Relaxed structures from a DFT study of interstitial Cu at the As core of the Lomer edge dislocation in GaAs (F-43m)

They can include metastable forms and reference structures, such as a clean host or a free molecule. Learned potentials proposed many of the starting structures, and made any amorphous part.

The defect in the dipole's cell (As280CuGa280, charge -1), relaxed in r2SCAN:
561
Lattice="19.9079 -20.1493 -2.0116 19.9108 20.1493 1.9971 0 0 16.0337" pbc="T T T"
Ga 19.955 -17.995 -0.009
As 22.051 -16.56 -0.007
As 18.086 -16.496 -0.004
Ga 24.435 -12.281 -0.008
Ga 20.444 -12.245 -0.006
Ga 16.545 -12.146 -0.007
Ga 12.632 -11.982 -0.006
As 26.513 -10.882 -0.009
As 18.532 -10.754 -0.006
As 22.457 -10.808 -0.008
As 10.617 -10.674 -0.004
As 14.639 -10.679 -0.005
Ga 8.633 -6.674 -0.003
Ga 12.599 -6.674 -0.005
Ga 16.499 -6.564 -0.005
Ga 20.371 -6.475 -0.007
Ga 24.389 -6.462 -0.009
Ga 28.479 -6.38 -0.01
Ga 32.58 -6.386 -0.011
As 10.616 -5.361 -0.004
As 6.728 -5.223 -0.003
As 14.505 -5.224 -0.004
As 18.356 -5.037 -0.007
As 22.321 -5.026 -0.008
As 26.362 -4.969 -0.009
As 34.693 -4.98 -0.011
As 30.533 -4.875 -0.011
Ga 31.097 -1.293 -0.011
Ga 9.401 -1.237 -0.004
Ga 11.834 -1.238 -0.003
Ga 5.558 -0.82 -0.001
Ga 15.677 -0.82 -0.006
Ga 1.55 -0.735 0
Ga 19.69 -0.74 -0.007
Ga 23.727 -0.687 -0.008
Ga 37.322 -0.661 -0.013
Ga 27.86 -0.612 -0.01
Cu 33.473 -0.576 -0.009
As 19.551 -19.4 1.994
Ga 18.298 -15.09 1.998
Ga 22.26 -15.138 1.997
As 20.334 -13.666 1.999
As 24.349 -13.735 1.996
As 16.475 -13.521 1.999
Ga 18.531 -9.361 1.998
Ga 22.459 -9.363 1.996
Ga 26.504 -9.392 1.996
Ga 10.617 -9.332 2
Ga 14.628 -9.334 1.998
As 8.607 -8.016 2.002
As 12.625 -8.016 2
As 16.579 -7.933 1.999
As 20.472 -7.899 1.997
As 24.467 -7.926 1.995
As 28.512 -7.877 1.996
Ga 10.616 -4.029 2.001
Ga 6.845 -3.862 2.002
Ga 14.387 -3.862 2
Ga 18.16 -3.624 1.997
Ga 22.129 -3.593 1.995
Ga 26.217 -3.509 1.997
Ga 34.839 -3.514 1.987
Ga 30.585 -3.349 1.996
As 8.792 -2.511 2
As 12.44 -2.512 2.001
As 5.122 -2.213 2.002
As 16.11 -2.212 1.998
As 20.046 -2.146 1.997
As 24.051 -2.113 1.993
As 36.999 -2.109 1.981
As 28.216 -2.03 2.008
As 32.88 -1.997 1.976
Ga 8.185 1.912 2.003
Ga 13.048 1.912 1.999
Ga 4.058 2.102 2.005
Ga 17.178 2.1 1.998
Ga 21.189 2.15 1.997
Ga 25.124 2.21 1.989
Ga 35.953 2.206 1.955
Ga 28.78 2.703 2.009
Ga 32.262 2.657 1.978
As 10.618 3.108 2.001
As 6.245 3.47 2.003
As 14.991 3.468 1.999
As 19.095 3.587 1.998
As 23.063 3.642 1.998
As 26.756 3.947 2.002
As 34.287 3.918 1.992
As 30.538 4.272 1.995
Ga 8.603 7.721 2.002
Ga 12.634 7.721 2
Ga 16.709 7.867 1.999
Ga 20.701 7.902 1.998
Ga 24.595 8.011 1.996
Ga 28.512 8.169 1.994
As 10.618 9.244 2.001
As 14.631 9.266 2
As 18.688 9.338 1.999
As 22.609 9.399 1.996
As 26.505 9.471 1.995
Ga 24.643 13.587 1.995
Ga 16.759 13.683 1.999
Ga 20.77 13.677 1.998
As 18.822 15.124 1.998
As 22.786 15.113 1.997
Ga 19.945 -18.003 3.999
As 22.042 -16.564 4
As 18.071 -16.508 4.001
Ga 24.434 -12.282 4
Ga 20.443 -12.246 4.003
Ga 16.544 -12.144 4.002
Ga 12.633 -11.98 4.004
As 26.512 -10.884 3.999
As 18.531 -10.754 4.003
As 22.456 -10.809 4.001
As 10.617 -10.673 4.005
As 14.639 -10.677 4.004
Ga 8.633 -6.674 4.006
Ga 12.599 -6.674 4.004
Ga 16.499 -6.563 4.003
Ga 20.37 -6.474 4.001
Ga 24.383 -6.466 4
Ga 28.475 -6.38 4.003
Ga 32.581 -6.378 4.001
As 10.616 -5.361 4.005
As 6.728 -5.223 4.006
As 14.504 -5.223 4.004
As 18.356 -5.036 4.002
As 22.32 -5.026 4
As 26.359 -4.976 3.998
As 34.696 -4.978 3.994
As 30.523 -4.869 3.998
Ga 9.398 -1.237 4.005
Ga 11.833 -1.237 4.005
Ga 5.551 -0.82 4.007
Ga 15.678 -0.82 4.003
Ga 1.535 -0.739 4.006
Ga 19.692 -0.74 4.002
Ga 23.729 -0.695 3.999
Ga 37.311 -0.695 3.989
Ga 27.809 -0.622 3.996
Ga 33.234 -0.636 3.989
As 7.75 0.53 4.006
As 13.481 0.531 4.003
As 3.677 0.697 4.008
As 17.553 0.697 4.002
As 21.584 0.748 4.001
As 25.617 0.826 4
As 35.429 0.831 3.98
As 29.28 1.342 3.997
As 31.769 1.335 3.996
Ga 10.618 4.635 4.005
Ga 6.405 4.913 4.007
Ga 14.83 4.911 4.004
Ga 18.883 5.01 4.002
Ga 22.849 5.057 4.002
Ga 26.674 5.314 4.005
Ga 34.372 5.296 3.989
Ga 30.531 5.575 3.995
As 8.584 6.215 4.006
As 12.652 6.214 4.005
As 16.794 6.413 4.003
As 20.811 6.479 4.002
As 24.66 6.638 4.003
As 28.519 6.836 3.999
As 32.54 6.837 3.997
Ga 10.62 10.75 4.006
Ga 14.643 10.756 4.006
Ga 18.686 10.784 4.003
Ga 22.61 10.792 4.001
Ga 26.515 10.817 3.999
As 16.679 12.22 4.004
As 24.564 12.218 4
As 12.634 12.269 4.008
As 20.67 12.252 4.002
Ga 22.982 16.527 4.001
Ga 19.01 16.561 4.001
As 21.097 18.005 3.999
As 19.549 -19.402 6.006
Ga 18.29 -15.097 6.006
Ga 22.256 -15.141 6.005
As 20.328 -13.671 6.005
As 24.346 -13.737 6.003
As 16.474 -13.52 6.007
Ga 18.531 -9.36 6.007
Ga 22.458 -9.364 6.004
Ga 26.502 -9.395 6.005
Ga 10.617 -9.331 6.009
Ga 14.628 -9.332 6.008
As 8.607 -8.015 6.01
As 12.625 -8.015 6.008
As 16.579 -7.932 6.008
As 20.471 -7.899 6.005
As 24.466 -7.928 6.004
As 28.51 -7.88 6.004
Ga 10.615 -4.029 6.009
Ga 6.844 -3.861 6.01
Ga 14.388 -3.862 6.008
Ga 18.162 -3.623 6.006
Ga 22.135 -3.594 6.004
Ga 26.229 -3.519 6.001
Ga 34.824 -3.523 5.998
Ga 30.536 -3.371 5.997
As 8.791 -2.511 6.009
As 12.44 -2.512 6.01
As 5.119 -2.213 6.011
As 16.111 -2.213 6.007
As 20.05 -2.147 6.006
As 24.062 -2.116 6.003
As 36.986 -2.115 5.997
As 28.228 -2.023 6.002
As 32.826 -2.024 6.004
Ga 8.181 1.911 6.011
Ga 13.049 1.911 6.008
Ga 4.051 2.1 6.012
Ga 17.179 2.1 6.006
Ga 21.192 2.147 6.005
Ga 25.128 2.208 6.005
Ga 35.922 2.201 5.989
Ga 28.794 2.679 6
Ga 32.259 2.675 5.996
As 10.616 3.107 6.009
As 6.24 3.469 6.011
As 14.992 3.468 6.008
As 19.097 3.585 6.006
As 23.067 3.641 6.006
As 26.771 3.934 6.004
As 34.281 3.931 5.999
As 30.528 4.277 6.001
Ga 8.602 7.72 6.011
Ga 12.634 7.719 6.009
Ga 16.71 7.866 6.008
Ga 20.701 7.902 6.006
Ga 24.594 8.013 6.007
Ga 28.513 8.17 6.003
As 10.618 9.242 6.01
As 14.632 9.264 6.009
As 18.688 9.338 6.007
As 22.608 9.4 6.006
As 26.505 9.471 6.004
Ga 24.644 13.587 6.004
Ga 16.762 13.681 6.01
Ga 20.77 13.678 6.006
As 18.822 15.125 6.004
As 22.786 15.113 6.005
Ga 19.945 -18.003 8.012
As 22.042 -16.564 8.009
As 18.071 -16.508 8.011
Ga 24.432 -12.284 8.007
Ga 20.443 -12.247 8.008
Ga 16.544 -12.144 8.013
Ga 12.633 -11.98 8.013
As 26.511 -10.887 8.007
As 18.531 -10.754 8.011
As 22.455 -10.81 8.007
As 10.617 -10.673 8.013
As 14.639 -10.678 8.011
Ga 8.633 -6.674 8.015
Ga 12.599 -6.674 8.013
Ga 16.499 -6.563 8.012
Ga 20.37 -6.474 8.009
Ga 24.383 -6.467 8.008
Ga 28.472 -6.38 8.006
Ga 32.582 -6.381 8.006
As 10.615 -5.361 8.014
As 6.727 -5.223 8.014
As 14.504 -5.223 8.013
As 18.356 -5.036 8.01
As 22.321 -5.026 8.009
As 26.36 -4.974 8.007
As 34.693 -4.977 8.005
As 30.526 -4.858 8.006
Ga 9.398 -1.237 8.013
Ga 11.833 -1.237 8.014
Ga 5.549 -0.821 8.016
Ga 15.679 -0.821 8.011
Ga 1.533 -0.741 8.017
Ga 19.694 -0.741 8.01
Ga 23.733 -0.698 8.009
Ga 37.313 -0.699 8.004
Ga 27.826 -0.625 8.007
Ga 33.229 -0.628 8.005
As 7.748 0.53 8.015
As 13.481 0.53 8.012
As 3.674 0.696 8.017
As 17.555 0.696 8.01
As 21.588 0.747 8.009
As 25.625 0.82 8.009
As 35.425 0.822 8.003
As 29.283 1.345 8.007
As 31.771 1.343 8.006
Ga 10.617 4.634 8.013
Ga 6.402 4.911 8.015
Ga 14.831 4.91 8.012
Ga 18.884 5.009 8.01
Ga 22.85 5.056 8.009
Ga 26.682 5.306 8.007
Ga 34.371 5.3 8.005
Ga 30.528 5.574 8.006
As 8.582 6.213 8.014
As 12.652 6.213 8.013
As 16.795 6.411 8.011
As 20.813 6.478 8.01
As 24.666 6.632 8.008
As 28.519 6.837 8.007
As 32.537 6.836 8.005
Ga 10.619 10.747 8.014
Ga 14.642 10.754 8.014
Ga 18.687 10.783 8.012
Ga 22.609 10.795 8.009
Ga 26.516 10.817 8.008
As 16.679 12.218 8.013
As 24.564 12.218 8.008
As 12.633 12.27 8.014
As 20.669 12.253 8.01
Ga 22.978 16.527 8.009
Ga 19.005 16.557 8.009
As 21.09 18.004 8.008
As 19.551 -19.4 10.018
Ga 18.298 -15.09 10.013
Ga 22.26 -15.139 10.013
As 20.333 -13.666 10.012
As 24.348 -13.736 10.012
As 16.475 -13.521 10.016
Ga 18.531 -9.361 10.015
Ga 22.458 -9.365 10.012
Ga 26.502 -9.395 10.009
Ga 10.617 -9.332 10.018
Ga 14.627 -9.334 10.016
As 8.607 -8.016 10.018
As 12.625 -8.016 10.017
As 16.579 -7.933 10.016
As 20.471 -7.899 10.014
As 24.466 -7.928 10.011
As 28.51 -7.881 10.009
Ga 10.616 -4.029 10.018
Ga 6.844 -3.861 10.018
Ga 14.388 -3.862 10.017
Ga 18.162 -3.623 10.015
Ga 22.135 -3.594 10.014
Ga 26.229 -3.519 10.013
Ga 34.824 -3.523 10.013
Ga 30.536 -3.371 10.014
As 8.791 -2.511 10.017
As 12.44 -2.512 10.018
As 5.119 -2.213 10.02
As 16.111 -2.212 10.015
As 20.05 -2.147 10.015
As 24.062 -2.116 10.014
As 36.986 -2.115 10.011
As 28.228 -2.023 10.013
As 32.826 -2.024 10.007
Ga 8.181 1.911 10.019
Ga 13.049 1.911 10.016
Ga 4.051 2.1 10.021
Ga 17.179 2.099 10.014
Ga 21.192 2.147 10.014
Ga 25.128 2.208 10.013
Ga 35.922 2.201 10.018
Ga 28.794 2.679 10.014
Ga 32.259 2.675 10.016
As 10.616 3.107 10.017
As 6.239 3.468 10.019
As 14.992 3.467 10.016
As 19.097 3.585 10.015
As 23.067 3.64 10.013
As 26.771 3.934 10.011
As 34.281 3.931 10.011
As 30.528 4.277 10.011
Ga 8.602 7.718 10.018
Ga 12.634 7.718 10.017
Ga 16.71 7.865 10.015
Ga 20.702 7.901 10.014
Ga 24.594 8.012 10.01
Ga 28.513 8.17 10.012
As 10.618 9.241 10.017
As 14.632 9.262 10.016
As 18.689 9.336 10.016
As 22.608 9.4 10.012
As 26.505 9.471 10.012
Ga 24.643 13.588 10.012
Ga 16.762 13.681 10.016
Ga 20.77 13.677 10.015
As 18.82 15.125 10.015
As 22.785 15.114 10.014
Ga 19.955 -17.995 12.021
As 22.051 -16.56 12.017
As 18.086 -16.496 12.015
Ga 24.434 -12.282 12.016
Ga 20.444 -12.246 12.017
Ga 16.545 -12.146 12.021
Ga 12.632 -11.982 12.022
As 26.512 -10.884 12.015
As 18.532 -10.755 12.019
As 22.457 -10.808 12.016
As 10.617 -10.674 12.022
As 14.639 -10.679 12.02
Ga 8.633 -6.674 12.023
Ga 12.599 -6.674 12.021
Ga 16.499 -6.564 12.02
Ga 20.37 -6.474 12.018
Ga 24.383 -6.467 12.015
Ga 28.474 -6.381 12.01
Ga 32.582 -6.378 12.01
As 10.615 -5.361 12.022
As 6.728 -5.223 12.022
As 14.504 -5.224 12.021
As 18.356 -5.036 12.019
As 22.32 -5.026 12.018
As 26.358 -4.976 12.016
As 34.695 -4.978 12.017
As 30.522 -4.87 12.012
Ga 9.398 -1.237 12.022
Ga 11.833 -1.237 12.022
Ga 5.551 -0.82 12.025
Ga 15.678 -0.821 12.019
Ga 1.535 -0.739 12.027
Ga 19.692 -0.74 12.019
Ga 23.729 -0.695 12.018
Ga 37.311 -0.695 12.019
Ga 27.809 -0.622 12.019
Ga 33.233 -0.636 12.023
As 7.75 0.53 12.024
As 13.481 0.531 12.02
As 3.677 0.697 12.026
As 17.553 0.697 12.019
As 21.584 0.748 12.018
As 25.617 0.826 12.019
As 35.429 0.831 12.027
As 29.28 1.342 12.017
As 31.769 1.336 12.016
Ga 10.617 4.634 12.021
Ga 6.404 4.912 12.023
Ga 14.831 4.911 12.02
Ga 18.883 5.009 12.018
Ga 22.849 5.056 12.018
Ga 26.674 5.314 12.01
Ga 34.372 5.296 12.021
Ga 30.531 5.575 12.017
As 8.583 6.214 12.022
As 12.652 6.213 12.021
As 16.795 6.412 12.02
As 20.812 6.478 12.018
As 24.66 6.638 12.013
As 28.519 6.836 12.015
As 32.54 6.837 12.014
Ga 10.619 10.747 12.021
Ga 14.643 10.754 12.019
Ga 18.687 10.783 12.019
Ga 22.61 10.792 12.017
Ga 26.515 10.817 12.016
As 16.679 12.218 12.02
As 24.564 12.218 12.016
As 12.633 12.269 12.02
As 20.67 12.252 12.018
Ga 22.978 16.527 12.019
Ga 19.005 16.557 12.021
As 21.09 18.004 12.019
As 19.573 -19.396 14.023
Ga 18.3 -15.089 14.023
Ga 22.262 -15.137 14.022
As 20.335 -13.665 14.022
As 24.35 -13.734 14.021
As 16.474 -13.523 14.024
Ga 18.532 -9.361 14.023
Ga 22.459 -9.363 14.021
Ga 26.504 -9.392 14.019
Ga 10.616 -9.332 14.026
Ga 14.628 -9.334 14.024
As 8.607 -8.016 14.027
As 12.625 -8.016 14.025
As 16.579 -7.933 14.024
As 20.472 -7.899 14.022
As 24.467 -7.926 14.021
As 28.512 -7.878 14.017
Ga 10.616 -4.029 14.026
Ga 6.845 -3.862 14.027
Ga 14.387 -3.863 14.025
Ga 18.16 -3.624 14.023
Ga 22.129 -3.593 14.022
Ga 26.217 -3.51 14.017
Ga 34.838 -3.513 14.024
Ga 30.584 -3.352 14.013
As 8.792 -2.511 14.026
As 12.44 -2.513 14.026
As 5.122 -2.213 14.029
As 16.11 -2.212 14.024
As 20.046 -2.146 14.023
As 24.051 -2.113 14.024
As 36.998 -2.109 14.027
As 28.216 -2.031 14.006
As 32.878 -1.997 14.037
Ga 8.185 1.912 14.027
Ga 13.049 1.912 14.024
Ga 4.058 2.102 14.029
Ga 17.178 2.1 14.023
Ga 21.189 2.149 14.022
Ga 25.124 2.21 14.029
Ga 28.78 2.703 14.004
Ga 32.262 2.657 14.033
As 10.618 3.108 14.026
As 6.244 3.47 14.027
As 14.991 3.468 14.025
As 19.095 3.586 14.023
As 23.064 3.642 14.022
As 26.756 3.947 14.012
As 34.287 3.918 14.018
As 30.538 4.272 14.018
Ga 8.602 7.72 14.026
Ga 12.634 7.719 14.025
Ga 16.71 7.866 14.023
Ga 20.701 7.902 14.022
Ga 24.595 8.01 14.02
Ga 28.512 8.169 14.02
As 10.618 9.242 14.026
As 14.632 9.264 14.024
As 18.688 9.337 14.024
As 22.609 9.399 14.021
As 26.505 9.471 14.02
Ga 24.643 13.587 14.02
Ga 16.762 13.681 14.023
Ga 20.77 13.677 14.023
As 18.822 15.125 14.025
As 22.786 15.113 14.022
Ga 35.952 2.205 14.052
As 7.754 0.531 16.032
As 13.481 0.531 16.029
As 3.687 0.699 16.034
As 17.552 0.697 16.027
As 21.581 0.749 16.026
As 25.621 0.823 16.026
As 35.439 0.834 16.02
As 31.797 1.292 16.023
As 29.265 1.408 16.023
Ga 10.618 4.635 16.03
Ga 6.406 4.913 16.032
Ga 14.83 4.912 16.029
Ga 18.883 5.01 16.027
Ga 22.848 5.057 16.026
Ga 26.678 5.31 16.024
Ga 34.37 5.291 16.022
Ga 30.528 5.57 16.023
As 8.584 6.215 16.031
As 12.652 6.215 16.03
As 16.794 6.413 16.028
As 20.811 6.479 16.027
As 24.663 6.635 16.025
As 28.519 6.835 16.024
As 32.538 6.833 16.022
Ga 10.62 10.749 16.029
Ga 14.643 10.756 16.028
Ga 18.686 10.784 16.028
Ga 22.61 10.792 16.025
Ga 26.515 10.816 16.025
As 16.679 12.22 16.028
As 24.564 12.218 16.025
As 12.634 12.269 16.026
As 20.67 12.252 16.027
Ga 22.981 16.527 16.027
Ga 19.009 16.561 16.03
As 21.097 18.005 16.028
